Relaxed point defects in Cd2Si2As3P (C2)

Each is one defect in a periodic cell, named by the atoms that it adds and removes. Nearby atoms may have rearranged, and its site needn't be the most stable one. Unless it was free, the lattice is the bulk crystal's, which may come from another functional.

As in place of one Cd atom (As19Cd11P6Si12, charge +3), relaxed in r2SCAN+rVV10:
48
Lattice="-3.367 8.7905 -5.1441 3.367 8.7905 5.1441 5.4591 0 -10.2853" pbc="T T T"
As 3.216 13.155 -11.768
As 3.142 7.287 -11.707
As 1.221 8.767 -10.959
As 5.415 4.023 -10.223
Cd 3.698 11.746 -9.644
Cd 3.633 5.836 -9.515
As 1.656 10.191 -8.882
Si 5.828 14.585 -8.367
Si 5.988 2.814 -8.272
Si 5.968 8.704 -8.336
P 4.135 7.55 -7.731
P 4.059 13.398 -7.714
P 4.115 1.578 -7.638
Si 2.248 14.585 -7.179
Si 2.296 8.652 -7.116
Si 2.226 2.79 -7.047
As 0.482 7.274 -6.646
As 6.559 10.183 -6.611
As 0.523 13.062 -6.641
Cd 4.567 5.859 -5.865
Cd -1.508 8.798 -5.858
Cd 4.547 11.681 -5.875
As 2.701 4.11 -5.178
As 2.69 9.945 -5.175
As 2.719 15.865 -5.161
Cd 0.864 5.885 -4.456
Cd 6.961 8.753 -4.462
Cd 0.902 11.721 -4.41
As 4.941 7.281 -3.697
As -1.082 10.179 -3.665
As 5.046 13.046 -3.693
As -1.132 4.424 -3.57
Si 3.138 2.866 -3.257
Si 3.126 8.697 -3.208
Si 3.306 14.546 -3.173
P 1.355 1.714 -2.553
P 1.41 13.478 -2.635
P 1.312 7.514 -2.546
Si -0.44 14.588 -1.967
Si -0.495 2.842 -1.926
Si -0.453 8.774 -1.914
As 3.761 10.196 -1.499
Cd 1.843 5.786 -0.702
Cd 1.869 11.834 -0.687
As 0.073 9.985 0.021
As 0.006 15.833 -0.022
Cd 4.186 8.874 0.718
As 2.284 7.242 1.451

Cd in place of one P atom (As18Cd13P5Si12, charge +1), relaxed in r2SCAN+rVV10:
48
Lattice="-3.367 8.7905 -5.1441 3.367 8.7905 5.1441 5.4591 0 -10.2853" pbc="T T T"
As 3.225 7.288 -11.833
Cd 1.27 8.527 -10.741
As 5.3 9.944 -10.259
Cd 3.555 11.846 -9.651
Cd 3.656 5.842 -9.594
As 1.615 10.271 -8.854
Si 6.235 2.796 -8.459
Si 5.925 14.576 -8.363
Si 5.894 8.739 -8.329
Cd 4.08 1.783 -7.748
P 4.084 7.554 -7.737
P 4.085 13.453 -7.741
Si 2.274 8.74 -7.148
Si 2.246 14.577 -7.117
Si 1.935 2.803 -7.02
As 6.573 4.381 -6.722
As 0.468 7.332 -6.655
As 6.553 10.273 -6.626
Cd 4.518 5.844 -5.879
Cd -1.465 8.884 -5.838
Cd 4.613 11.852 -5.826
As 2.659 4.094 -5.164
As 2.872 9.944 -5.218
As 2.593 15.815 -5.148
Cd 6.907 8.525 -4.745
Cd 0.853 5.902 -4.482
Cd 1.163 11.806 -4.531
As -0.765 10.239 -3.729
As 4.95 7.295 -3.644
As 4.961 13.177 -3.612
Si 3.15 2.878 -3.219
Si 3.13 8.744 -3.22
Si 3.17 14.63 -3.188
P 1.356 1.695 -2.598
P 1.356 7.53 -2.595
P 1.355 13.458 -2.6
Si -0.437 2.877 -1.974
Si -0.418 8.742 -1.971
Si -0.461 14.624 -2.007
As 3.818 4.353 -1.513
As 3.476 10.245 -1.464
Cd 1.859 5.904 -0.706
Cd 1.545 11.81 -0.666
As 0.12 15.81 -0.05
As 0.055 4.092 -0.027
Cd 4.175 8.884 0.642
As 2.243 7.333 1.466
As 2.26 13.141 1.463

Cd in place of one P atom (As18Cd13P5Si12, charge +3), relaxed in r2SCAN+rVV10:
48
Lattice="-3.367 8.7905 -5.1441 3.367 8.7905 5.1441 5.4591 0 -10.2853" pbc="T T T"
As 3.223 7.267 -11.791
As 3.212 13.151 -11.769
Cd 1.246 8.505 -10.756
As 5.408 9.941 -10.22
Cd 3.658 5.867 -9.551
Cd 3.619 11.775 -9.588
As 1.619 10.246 -8.876
Si 6.3 2.937 -8.444
Si 5.945 8.732 -8.27
Si 5.951 14.546 -8.326
Cd 4.095 1.754 -7.718
P 4.096 7.575 -7.714
P 4.096 13.424 -7.714
Si 2.248 8.731 -7.156
Si 2.242 14.546 -7.101
Si 1.892 2.935 -6.983
As 0.48 7.266 -6.654
As 0.434 13.106 -6.644
As 6.572 10.247 -6.549
Cd 4.532 5.869 -5.877
Cd -1.464 8.816 -5.858
Cd 4.572 11.777 -5.839
As 2.784 9.941 -5.207
As 2.68 4.106 -5.142
As 2.597 15.777 -5.133
Cd 6.945 8.503 -4.672
Cd 1.046 11.763 -4.504
Cd 0.841 5.917 -4.449
As -0.9 10.147 -3.694
As 4.979 13.151 -3.657
As 4.968 7.266 -3.636
Si 3.156 2.842 -3.21
Si 3.144 8.717 -3.243
Si 3.158 14.584 -3.187
P 1.366 1.658 -2.572
P 1.365 7.53 -2.572
P 1.366 13.379 -2.571
Si -0.426 14.583 -1.956
Si -0.424 2.842 -1.933
Si -0.412 8.718 -1.9
As 3.632 10.147 -1.448
Cd 1.891 5.918 -0.695
Cd 1.686 11.763 -0.639
As 0.053 4.105 -0.001
As 0.136 15.775 -0.009
Cd 4.196 8.816 0.715
As 2.252 7.266 1.512
As 2.299 13.106 1.5

Cd in place of one P atom (As18Cd13P5Si12, charge -1), relaxed in r2SCAN+rVV10:
48
Lattice="-3.367 8.7905 -5.1441 3.367 8.7905 5.1441 5.4591 0 -10.2853" pbc="T T T"
As 3.301 13.244 -11.782
As 3.314 7.167 -11.748
Cd 1.099 8.505 -11.389
As 5.324 9.954 -10.183
Cd 3.466 11.784 -9.585
Cd 3.687 5.779 -9.535
As 1.495 10.113 -9.086
Si 6.219 2.953 -8.375
Si 5.977 14.552 -8.355
Si 5.929 8.744 -8.236
Cd 4.086 1.952 -7.746
P 4.085 7.561 -7.739
P 4.084 13.463 -7.739
Si 2.24 8.744 -7.243
Si 1.957 2.955 -7.107
Si 2.19 14.549 -7.125
As 0.466 7.326 -6.658
As 0.473 13.036 -6.671
As 6.671 10.118 -6.397
Cd 4.489 5.773 -5.951
Cd 4.701 11.789 -5.887
Cd -1.418 8.939 -5.795
As 2.849 9.952 -5.296
As 2.559 4.152 -5.154
As 2.536 15.857 -5.199
Cd 1.137 11.759 -4.477
Cd 0.764 5.924 -4.406
Cd 7.056 8.506 -4.102
As 4.849 7.162 -3.733
As 4.875 13.25 -3.696
As -0.833 10.272 -3.628
Si 3.153 2.837 -3.296
Si 3.16 8.736 -3.291
Si 3.119 14.697 -3.25
P 1.354 1.691 -2.596
P 1.355 7.607 -2.596
P 1.358 13.486 -2.595
Si -0.441 2.84 -1.895
Si -0.45 8.737 -1.902
Si -0.404 14.695 -1.94
As 3.551 10.271 -1.566
Cd 1.952 5.927 -0.787
Cd 1.581 11.757 -0.715
As 0.155 4.156 -0.039
As 0.172 15.863 0.005
Cd 4.129 8.937 0.603
As 2.245 7.325 1.469
As 2.237 13.039 1.48

Cd in place of one P atom (As18Cd13P5Si12, charge -3), relaxed in r2SCAN+rVV10:
48
Lattice="-3.367 8.7905 -5.1441 3.367 8.7905 5.1441 5.4591 0 -10.2853" pbc="T T T"
As 3.261 7.141 -11.758
As 3.31 13.203 -11.805
Cd 1.093 8.611 -11.318
As 5.259 9.883 -10.24
Cd 3.441 11.75 -9.615
Cd 3.672 5.755 -9.522
As 1.502 10.081 -9.043
Si 6.17 2.904 -8.39
Si 5.901 8.766 -8.279
Si 5.958 14.497 -8.338
Cd 4.094 1.912 -7.726
P 4.095 7.53 -7.715
P 4.096 13.371 -7.713
Si 2.29 8.762 -7.148
Si 2.234 14.496 -7.088
Si 2.022 2.901 -7.038
As 0.48 7.325 -6.626
As 0.503 13 -6.635
As 6.691 10.081 -6.378
Cd 4.518 5.756 -5.91
Cd -1.452 8.896 -5.812
Cd 4.755 11.754 -5.81
As 2.937 9.883 -5.19
As 2.585 15.817 -5.167
As 2.545 4.181 -5.112
Cd 0.738 5.919 -4.389
Cd 1.197 11.701 -4.445
Cd 7.093 8.598 -4.111
As 4.925 7.135 -3.669
As -0.845 10.254 -3.678
As 4.88 13.206 -3.619
Si 3.172 2.835 -3.287
Si 3.221 8.691 -3.179
Si 3.133 14.678 -3.209
P 1.366 1.712 -2.572
P 1.366 7.577 -2.573
P 1.366 13.47 -2.572
Si -0.489 8.69 -1.966
Si -0.438 2.836 -1.851
Si -0.402 14.675 -1.933
As 3.577 10.253 -1.464
Cd 1.997 5.924 -0.755
Cd 1.538 11.704 -0.696
As 0.191 4.186 -0.032
As 0.15 15.815 0.024
Cd 4.182 8.893 0.669
As 2.249 7.325 1.487
As 2.229 13.001 1.496

Cd in place of one P atom (As18Cd13P5Si12, charge +2, atomic moments summing to 0.5 μB), relaxed in r2SCAN+rVV10:
48
Lattice="-3.367 8.7905 -5.1441 3.367 8.7905 5.1441 5.4591 0 -10.2853" pbc="T T T"
As 3.229 7.266 -11.795
As 3.219 13.152 -11.8
Cd 1.257 8.499 -10.74
As 5.366 9.931 -10.227
Cd 3.661 5.843 -9.558
Cd 3.595 11.795 -9.604
As 1.621 10.244 -8.858
Si 6.267 2.857 -8.433
Si 5.927 8.724 -8.285
Si 5.945 14.549 -8.33
Cd 4.096 1.755 -7.714
P 4.096 7.554 -7.714
P 4.096 13.428 -7.714
Si 2.265 8.724 -7.143
Si 2.247 14.549 -7.098
Si 1.925 2.856 -6.995
As 0.48 7.287 -6.644
As 6.57 10.245 -6.57
As 0.447 13.11 -6.64
Cd 4.53 5.843 -5.87
Cd -1.453 8.842 -5.837
Cd 4.596 11.797 -5.824
As 2.826 9.931 -5.201
As 2.671 4.09 -5.144
As 2.592 15.784 -5.129
Cd 6.934 8.499 -4.688
Cd 0.848 5.898 -4.453
Cd 1.107 11.779 -4.502
As -0.822 10.184 -3.699
As 4.962 7.265 -3.632
As 4.972 13.151 -3.627
Si 3.158 2.849 -3.207
Si 3.143 8.718 -3.22
Si 3.17 14.597 -3.178
P 1.366 1.668 -2.572
P 1.366 7.519 -2.572
P 1.366 13.412 -2.571
Si -0.437 14.597 -1.964
Si -0.426 2.848 -1.935
Si -0.411 8.718 -1.923
As 3.554 10.184 -1.444
Cd 1.883 5.899 -0.69
Cd 1.625 11.779 -0.641
As 0.061 4.09 0.001
As 0.14 15.785 -0.014
Cd 4.186 8.842 0.694
As 2.252 7.286 1.502
As 2.285 13.11 1.498

Cd in place of one P atom (As18Cd13P5Si12, charge -2, atomic moments summing to 0.4 μB), relaxed in r2SCAN+rVV10:
48
Lattice="-3.367 8.7905 -5.1441 3.367 8.7905 5.1441 5.4591 0 -10.2853" pbc="T T T"
As 3.304 13.209 -11.789
As 3.292 7.142 -11.738
Cd 1.111 8.558 -11.32
As 5.295 9.91 -10.207
Cd 3.458 11.759 -9.592
Cd 3.681 5.758 -9.514
As 1.513 10.087 -9.028
Si 6.187 2.913 -8.378
Si 5.923 8.741 -8.257
Si 5.973 14.516 -8.335
Cd 4.095 1.903 -7.719
P 4.095 7.54 -7.714
P 4.096 13.409 -7.714
Si 2.268 8.74 -7.17
Si 2.219 14.515 -7.092
Si 2.005 2.912 -7.05
As 0.474 7.311 -6.626
As 0.495 13.011 -6.631
As 6.679 10.087 -6.398
Cd 4.51 5.758 -5.916
Cd -1.437 8.902 -5.791
Cd 4.734 11.762 -5.835
As 2.899 9.91 -5.221
As 2.575 15.825 -5.168
As 2.563 4.156 -5.112
Cd 0.76 5.91 -4.382
Cd 1.168 11.715 -4.444
Cd 7.077 8.552 -4.109
As 4.897 7.14 -3.689
As -0.841 10.251 -3.644
As 4.888 13.21 -3.637
Si 3.171 2.827 -3.269
Si 3.2 8.702 -3.217
Si 3.135 14.671 -3.216
P 1.366 1.689 -2.571
P 1.366 7.584 -2.572
P 1.366 13.466 -2.572
Si -0.438 2.827 -1.873
Si -0.468 8.702 -1.925
Si -0.403 14.67 -1.926
As 3.574 10.25 -1.498
Cd 1.973 5.913 -0.762
Cd 1.566 11.717 -0.698
As 0.171 4.158 -0.031
As 0.158 15.825 0.025
Cd 4.169 8.9 0.649
As 2.258 7.311 1.485
As 2.237 13.012 1.49

Cd in place of one As atom (As17Cd13P6Si12, charge +3), relaxed in r2SCAN+rVV10:
48
Lattice="-3.367 8.7905 -5.1441 3.367 8.7905 5.1441 5.4591 0 -10.2853" pbc="T T T"
As 3.243 7.202 -11.796
As 3.261 13.152 -11.597
Cd 1.231 8.743 -11.006
Cd 5.458 4.044 -10.285
Cd 3.439 6.101 -9.477
Cd 3.642 11.671 -9.437
As 1.61 10.168 -8.829
Si 5.873 14.554 -8.37
Si 5.922 8.717 -8.343
Si 5.979 2.802 -8.022
P 4.08 1.685 -7.701
P 4.066 13.424 -7.661
P 4.12 7.603 -7.613
Si 2.261 2.841 -7.06
Si 2.245 8.736 -7.077
Si 2.208 14.574 -7.062
As 0.471 7.267 -6.641
As 6.612 10.186 -6.635
As 0.402 13.081 -6.602
Cd -1.521 8.784 -5.858
Cd 4.595 11.689 -5.865
Cd 4.58 5.855 -5.79
As 2.728 4.099 -5.145
As 2.727 9.99 -5.145
As 2.729 15.817 -5.143
Cd 0.875 5.854 -4.498
Cd 6.979 8.783 -4.43
Cd 0.86 11.69 -4.425
As -1.155 10.186 -3.652
As 5.055 13.08 -3.688
As 4.984 7.268 -3.646
Si 3.193 2.841 -3.229
Si 3.211 8.737 -3.213
Si 3.249 14.573 -3.226
P 1.337 7.602 -2.677
P 1.375 1.684 -2.586
P 1.39 13.425 -2.627
Si -0.522 2.804 -2.265
Si -0.463 8.717 -1.945
Si -0.417 14.555 -1.918
As 3.845 10.167 -1.458
Cd 1.814 11.672 -0.852
Cd 2.017 6.101 -0.812
As 0 9.939 -0.001
As 0 15.837 -0.001
Cd 4.225 8.743 0.718
As 2.195 13.151 1.309
As 2.214 7.202 1.507

Cd in place of one As atom (As17Cd13P6Si12, charge -1), relaxed in r2SCAN+rVV10:
48
Lattice="-3.367 8.7905 -5.1441 3.367 8.7905 5.1441 5.4591 0 -10.2853" pbc="T T T"
As 3.084 7.324 -11.856
As 3.275 13.067 -11.619
Cd 1.119 8.776 -10.859
Cd 5.423 3.898 -10.277
As 5.427 9.819 -10.281
As 5.428 15.778 -10.283
Cd 3.901 6.076 -9.721
Cd 3.703 11.659 -9.473
As 1.829 4.41 -8.82
As 1.62 10.226 -8.738
Si 5.883 8.651 -8.276
Si 5.846 14.532 -8.338
Si 5.917 2.788 -8.151
P 4.074 1.605 -7.61
P 4.046 7.518 -7.645
P 4.016 13.4 -7.639
Si 2.275 2.832 -7.113
Si 2.232 8.701 -7.057
Si 2.146 14.541 -7.074
As 6.523 10.186 -6.655
As 0.421 7.259 -6.617
Cd 4.593 5.791 -5.816
Cd -1.588 8.812 -5.834
Cd 4.587 11.733 -5.768
As 2.702 4.052 -5.139
As 2.698 9.973 -5.136
As 2.699 15.746 -5.137
Cd 0.81 5.79 -4.457
Cd 0.811 11.739 -4.51
Cd 6.991 8.818 -4.446
As 4.982 7.264 -3.659
As -1.124 10.188 -3.63
Si 3.126 2.835 -3.163
Si 3.169 8.702 -3.216
Si 3.257 14.538 -3.204
P 1.327 1.611 -2.66
P 1.353 7.521 -2.631
P 1.388 13.397 -2.636
Si -0.52 2.791 -2.122
Si -0.484 8.657 -2.005
Si -0.444 14.53 -1.942
As 3.573 4.416 -1.458
As 3.78 10.225 -1.533
Cd 1.695 11.655 -0.802
Cd 1.49 6.069 -0.561
Cd 4.281 8.778 0.591
As 2.126 13.066 1.342
As 2.315 7.317 1.572

Cd in place of one As atom (As17Cd13P6Si12, charge -3), loosely relaxed in r2SCAN+rVV10:
48
Lattice="-3.367 8.7905 -5.1441 3.367 8.7905 5.1441 5.4591 0 -10.2853" pbc="T T T"
As 3.097 7.415 -11.95
As 3.187 13.075 -11.601
Cd 1.061 8.708 -10.801
As 5.422 9.818 -10.286
As 5.426 15.798 -10.32
Cd 5.063 3.881 -10.165
Cd 3.743 6.098 -9.795
Cd 3.732 11.697 -9.467
As 1.766 4.447 -8.754
As 1.656 10.233 -8.752
Si 5.938 14.549 -8.383
Si 5.863 8.58 -8.327
Si 5.884 2.799 -8.162
P 3.987 7.513 -7.699
P 4.086 1.561 -7.557
P 4.151 13.417 -7.636
Si 2.291 2.828 -7.108
Si 2.249 14.51 -7.101
Si 2.247 8.743 -7.035
As 6.598 10.144 -6.767
As 0.413 7.32 -6.584
Cd 4.534 5.839 -5.829
Cd -1.586 8.878 -5.782
Cd 4.805 11.767 -5.753
As 2.703 4.043 -5.134
As 2.794 10.027 -5.128
As 2.665 15.684 -5.086
Cd 6.996 8.873 -4.479
Cd 0.861 11.785 -4.55
Cd 0.871 5.853 -4.441
As 5.016 7.283 -3.657
As -1.08 10.279 -3.608
Si 3.161 2.823 -3.171
Si 3.195 8.723 -3.194
Si 3.163 14.494 -3.091
P 1.354 1.607 -2.668
P 1.408 7.536 -2.567
P 1.281 13.395 -2.584
Si -0.436 2.844 -2.063
Si -0.436 8.694 -2.03
Si -0.542 14.528 -1.958
As 3.662 4.428 -1.518
As 3.81 10.212 -1.483
Cd 1.716 11.661 -0.768
Cd 1.381 5.721 -0.704
Cd 4.196 8.694 0.654
As 2.196 7.161 1.423
As 2.231 13.086 1.353

Cd in place of one As atom (As17Cd13P6Si12, charge +2, atomic moments summing to 0.5 μB), relaxed in r2SCAN+rVV10:
48
Lattice="-3.367 8.7905 -5.1441 3.367 8.7905 5.1441 5.4591 0 -10.2853" pbc="T T T"
As 3.265 7.182 -11.794
As 3.289 13.135 -11.542
Cd 1.247 8.726 -10.994
Cd 3.436 6.088 -9.464
Cd 3.663 11.655 -9.413
As 1.619 10.164 -8.818
Si 5.884 14.557 -8.382
Si 5.923 8.714 -8.333
Si 5.964 2.876 -8.045
P 4.107 1.68 -7.663
P 4.078 13.434 -7.655
P 4.117 7.597 -7.6
Si 2.273 2.823 -7.053
Si 2.239 8.73 -7.065
Si 2.22 14.572 -7.071
As 6.62 10.212 -6.654
As 0.452 7.275 -6.639
As 0.413 13.072 -6.614
Cd -1.531 8.831 -5.856
Cd 4.603 11.69 -5.868
Cd 4.601 5.843 -5.787
As 2.728 4.099 -5.144
As 2.728 9.993 -5.144
As 2.728 15.812 -5.144
Cd 0.855 5.842 -4.501
Cd 6.987 8.831 -4.432
Cd 0.853 11.689 -4.421
As 5.044 13.071 -3.674
As 5.004 7.276 -3.649
As -1.164 10.212 -3.633
Si 3.183 2.823 -3.235
Si 3.217 8.73 -3.224
Si 3.237 14.572 -3.218
P 1.339 7.597 -2.689
P 1.349 1.68 -2.625
P 1.379 13.434 -2.634
Si -0.508 2.876 -2.242
Si -0.466 8.714 -1.955
Si -0.427 14.557 -1.907
As 3.837 10.164 -1.47
Cd 1.793 11.655 -0.876
Cd 2.02 6.09 -0.825
Cd 0 4.005 -0.001
As -0.001 9.919 -0.002
As -0.001 15.861 -0.002
Cd 4.209 8.726 0.706
As 2.168 13.135 1.254
As 2.191 7.182 1.506

Cd in place of one As atom (As17Cd13P6Si12, charge -2, atomic moments summing to 0.4 μB), relaxed in r2SCAN+rVV10:
48
Lattice="-3.367 8.7905 -5.1441 3.367 8.7905 5.1441 5.4591 0 -10.2853" pbc="T T T"
As 3.113 7.314 -11.837
As 3.229 13.071 -11.614
Cd 1.114 8.738 -10.856
Cd 5.43 3.895 -10.277
As 5.431 9.818 -10.281
As 5.43 15.789 -10.281
Cd 3.895 6 -9.71
Cd 3.711 11.668 -9.477
As 1.794 4.427 -8.791
As 1.623 10.225 -8.755
Si 5.867 8.646 -8.278
Si 5.895 14.539 -8.342
Si 5.89 2.799 -8.162
P 4.02 7.522 -7.669
P 4.077 13.406 -7.651
P 4.07 1.589 -7.593
Si 2.272 2.83 -7.113
Si 2.228 8.715 -7.059
Si 2.195 14.517 -7.11
As 6.528 10.202 -6.684
As 0.408 7.278 -6.617
Cd 4.564 5.814 -5.824
Cd -1.589 8.845 -5.813
Cd 4.617 11.751 -5.751
As 2.701 4.047 -5.139
As 2.695 9.997 -5.137
As 2.696 15.71 -5.138
Cd 0.838 5.816 -4.456
Cd 6.991 8.846 -4.466
Cd 0.773 11.761 -4.524
As 4.993 7.28 -3.666
As -1.129 10.202 -3.594
Si 3.129 2.829 -3.166
Si 3.171 8.714 -3.219
Si 3.207 14.513 -3.172
P 1.329 1.592 -2.682
P 1.379 7.521 -2.606
P 1.325 13.402 -2.621
Si -0.49 2.801 -2.108
Si -0.467 8.648 -1.999
Si -0.493 14.537 -1.933
As 3.609 4.429 -1.491
As 3.778 10.227 -1.526
Cd 1.692 11.668 -0.792
Cd 1.506 5.996 -0.572
Cd 4.279 8.742 0.58
As 2.174 13.074 1.343
As 2.285 7.31 1.561

Cd in place of one Si atom (As18Cd13P6Si11, charge -2), loosely relaxed in r2SCAN+rVV10:
48
Lattice="-3.367 8.7905 -5.1441 3.367 8.7905 5.1441 5.4591 0 -10.2853" pbc="T T T"
As 3.17 7.333 -11.81
As 3.292 13.247 -11.616
Cd 1.134 8.808 -10.979
As 5.369 9.873 -10.306
Cd 3.588 5.865 -9.676
Cd 3.651 11.784 -9.527
As 1.665 10.197 -8.801
Si 5.923 8.694 -8.362
Si 5.927 14.629 -8.352
Cd 5.885 2.836 -8.308
P 3.841 1.57 -7.676
P 4.105 7.508 -7.743
P 4.142 13.452 -7.643
Si 2.311 8.692 -7.101
Si 2.271 14.548 -7.055
Si 2.136 2.754 -7.042
As 6.608 10.197 -6.685
As 0.494 7.28 -6.629
As 0.52 13.058 -6.585
Cd 4.593 5.854 -5.842
Cd -1.415 8.889 -5.81
Cd 4.694 11.75 -5.802
As 2.735 4.052 -5.154
As 2.884 9.895 -5.155
As 2.705 15.807 -5.111
Cd 0.895 5.826 -4.463
Cd 6.899 8.779 -4.463
Cd 1.046 11.66 -4.408
As 4.956 7.205 -3.623
As -0.887 10.15 -3.643
As 4.984 13.124 -3.587
Si 3.213 2.836 -3.192
Si 3.191 8.664 -3.169
Si 3.192 14.576 -3.171
P 1.364 1.711 -2.59
P 1.421 7.448 -2.555
P 1.329 13.492 -2.593
Si -0.474 2.927 -2.056
Si -0.399 8.642 -2.016
Si -0.464 14.665 -1.861
As 3.634 10.203 -1.45
Cd 1.608 11.729 -0.773
Cd 1.878 5.788 -0.684
As -0.065 4.161 -0.179
As 0.067 15.947 0.026
Cd 4.216 8.808 0.697
As 2.192 13.137 1.348
As 2.26 7.253 1.486

Cd in place of one Si atom (As18Cd13P6Si11, charge -1, atomic moments summing to 0.6 μB), relaxed in r2SCAN+rVV10:
48
Lattice="-3.367 8.7905 -5.1441 3.367 8.7905 5.1441 5.4591 0 -10.2853" pbc="T T T"
As 3.179 7.331 -11.823
As 3.276 13.255 -11.615
Cd 1.15 8.802 -10.954
As 5.375 9.888 -10.31
Cd 3.562 5.897 -9.648
Cd 3.646 11.783 -9.523
As 1.668 10.197 -8.787
Si 5.918 8.706 -8.362
Si 5.931 14.615 -8.361
Cd 5.912 2.85 -8.324
P 3.876 1.553 -7.673
P 4.108 7.516 -7.726
P 4.131 13.455 -7.642
Si 2.295 8.685 -7.091
Si 2.166 2.757 -7.045
Si 2.267 14.567 -7.047
As 6.595 10.197 -6.674
As 0.494 7.251 -6.624
As 0.501 13.073 -6.585
Cd -1.426 8.847 -5.857
Cd 4.577 5.859 -5.826
Cd 4.673 11.744 -5.808
As 2.738 4.052 -5.149
As 2.852 9.902 -5.145
As 2.713 15.81 -5.099
Cd 0.896 5.818 -4.453
Cd 6.919 8.776 -4.469
Cd 1.028 11.685 -4.417
As -0.9 10.097 -3.686
As 4.964 7.221 -3.626
As 4.988 13.112 -3.599
Si 3.213 2.837 -3.19
Si 3.201 8.681 -3.159
Si 3.188 14.557 -3.172
P 1.366 1.711 -2.586
P 1.436 7.453 -2.566
P 1.317 13.478 -2.586
Si -0.478 2.912 -2.055
Si -0.382 8.64 -2.003
Si -0.475 14.668 -1.88
As 3.664 10.208 -1.444
Cd 1.635 11.724 -0.773
Cd 1.872 5.814 -0.685
As -0.08 4.189 -0.192
As 0.059 15.931 0.016
Cd 4.223 8.808 0.701
As 2.2 13.127 1.352
As 2.255 7.267 1.479

Si in place of one Cd atom (As18Cd11P6Si13, charge +2), relaxed in r2SCAN+rVV10:
48
Lattice="-3.367 8.7905 -5.1441 3.367 8.7905 5.1441 5.4591 0 -10.2853" pbc="T T T"
As 3.221 13.133 -11.765
As 3.071 7.372 -11.683
Si 1.214 8.766 -10.958
As 5.418 4.023 -10.208
Cd 3.626 5.851 -9.552
Cd 3.663 11.727 -9.613
As 1.637 10.115 -8.958
Si 5.954 2.783 -8.257
Si 5.971 8.707 -8.341
Si 5.846 14.601 -8.327
P 4.14 7.544 -7.732
P 4.06 13.406 -7.714
P 4.117 1.518 -7.548
Si 2.255 14.606 -7.171
Si 2.292 8.656 -7.14
Si 2.223 2.771 -7.05
As 0.514 13.082 -6.659
As 0.489 7.267 -6.637
As 6.57 10.185 -6.61
Cd 4.571 5.843 -5.872
Cd -1.515 8.794 -5.854
Cd 4.55 11.686 -5.865
As 2.697 4.097 -5.179
As 2.681 9.941 -5.19
As 2.818 15.931 -5.211
Cd 0.862 5.876 -4.443
Cd 6.966 8.768 -4.443
Cd 0.893 11.738 -4.431
As 4.934 7.285 -3.71
As -1.082 10.185 -3.66
As 5.047 13.056 -3.681
As -1.132 4.408 -3.571
Si 3.178 2.843 -3.267
Si 3.116 8.699 -3.213
Si 3.301 14.582 -3.205
P 1.37 1.711 -2.563
P 1.414 13.484 -2.642
P 1.302 7.52 -2.536
Si -0.44 14.584 -1.97
Si -0.477 2.848 -1.92
Si -0.471 8.771 -1.902
As 3.747 10.19 -1.492
Cd 1.837 5.779 -0.697
Cd 1.866 11.855 -0.693
As 0.07 9.997 0.024
As 0.001 15.821 -0.007
Cd 4.229 8.845 0.704
As 2.293 7.246 1.448

As in place of one Si atom (As37Cd24P12Si23, charge +1), relaxed in r2SCAN+rVV10:
96
Lattice="-12.193 5.8603 -0.0029 0.6374 -8.7905 10.2867 6.7339 5.8603 10.2882" pbc="T T T"
P -1.423 1.641 2.57
P -7.463 4.61 2.566
Si -3.218 2.877 3.204
Si -9.284 5.763 3.222
As -4.975 1.39 3.663
As -11.088 4.333 3.657
Cd -6.96 2.926 4.448
Cd -0.87 -0.017 4.47
As -2.738 -1.762 5.143
As -8.822 1.174 5.134
As -2.72 4.109 5.142
As -8.798 7.035 5.141
Cd -10.661 2.929 5.844
Cd -4.578 -0.004 5.861
Cd 1.54 2.879 5.905
Cd -4.573 5.864 5.856
As -0.469 -4.448 6.625
As -6.573 -1.526 6.624
As -0.484 1.401 6.634
As -6.562 4.338 6.622
Si -2.272 -3.008 7.089
Si -8.361 -0.074 7.078
Si -2.271 2.858 7.092
Si -8.352 5.785 7.091
P -4.1 -4.168 7.718
P -10.187 -1.245 7.715
P 2.003 -1.237 7.706
P -4.098 1.689 7.715
P 1.997 4.617 7.721
P -4.094 7.549 7.719
Si 0.159 -5.965 8.309
Si -5.934 -3.007 8.336
Si 0.172 -0.082 8.344
Si -5.922 2.861 8.339
Si 0.164 5.781 8.34
Si -5.929 8.707 8.334
As -1.617 -1.536 8.804
As -7.71 1.4 8.791
As -1.619 4.328 8.805
As -7.716 7.259 8.808
Cd -3.614 -5.862 9.575
Cd -9.711 -2.964 9.552
Cd 2.531 -2.911 9.572
Cd -3.594 0.005 9.585
Cd 2.499 2.928 9.59
Cd -3.596 5.864 9.586
As 0.585 -4.622 10.22
As -5.456 -1.756 10.279
As 0.639 1.173 10.282
As -5.452 4.107 10.284
As 0.641 7.03 10.281
As -5.458 9.952 10.282
Cd -1.27 -2.887 11.023
Cd -7.246 0.05 10.98
Cd -1.204 2.932 10.996
Cd 4.872 5.826 10.954
Cd -7.296 5.86 10.994
Cd -1.209 8.779 10.991
As -9.205 -1.554 11.735
As -3.225 -4.458 11.762
As 2.896 -1.523 11.761
As -3.194 1.406 11.765
As 2.888 4.334 11.772
As -3.203 7.267 11.769
As 1.11 -5.928 12.225
Si -5.006 -2.996 12.233
Si 1.107 -0.07 12.227
Si -4.977 2.862 12.226
Si 1.097 5.786 12.228
Si -4.994 8.712 12.23
P -0.726 -1.223 12.868
P -6.803 1.699 12.871
P 5.367 1.692 12.862
P -0.729 4.622 12.86
Si 3.569 -2.983 13.471
Si -2.565 -0.069 13.488
Si 3.534 2.852 13.484
Si -2.562 5.783 13.481
As -4.343 -1.536 13.95
As 1.748 1.397 13.948
As 1.78 -4.425 14.034
As -4.345 4.328 13.951
Cd -0.259 -2.901 14.735
Cd -6.306 0.007 14.734
Cd 5.869 0.001 14.723
Cd -0.229 2.932 14.724
As 3.997 -1.752 15.433
As -2.083 1.177 15.428
Cd 2.151 0.009 16.139
Cd -3.933 2.924 16.133
As 0.167 -1.518 16.919
As -5.928 1.409 16.915
Si 4.464 -3.017 17.368
Si -1.633 -0.075 17.371
As 5.099 -1.533 19.08
As -0.976 1.389 19.091
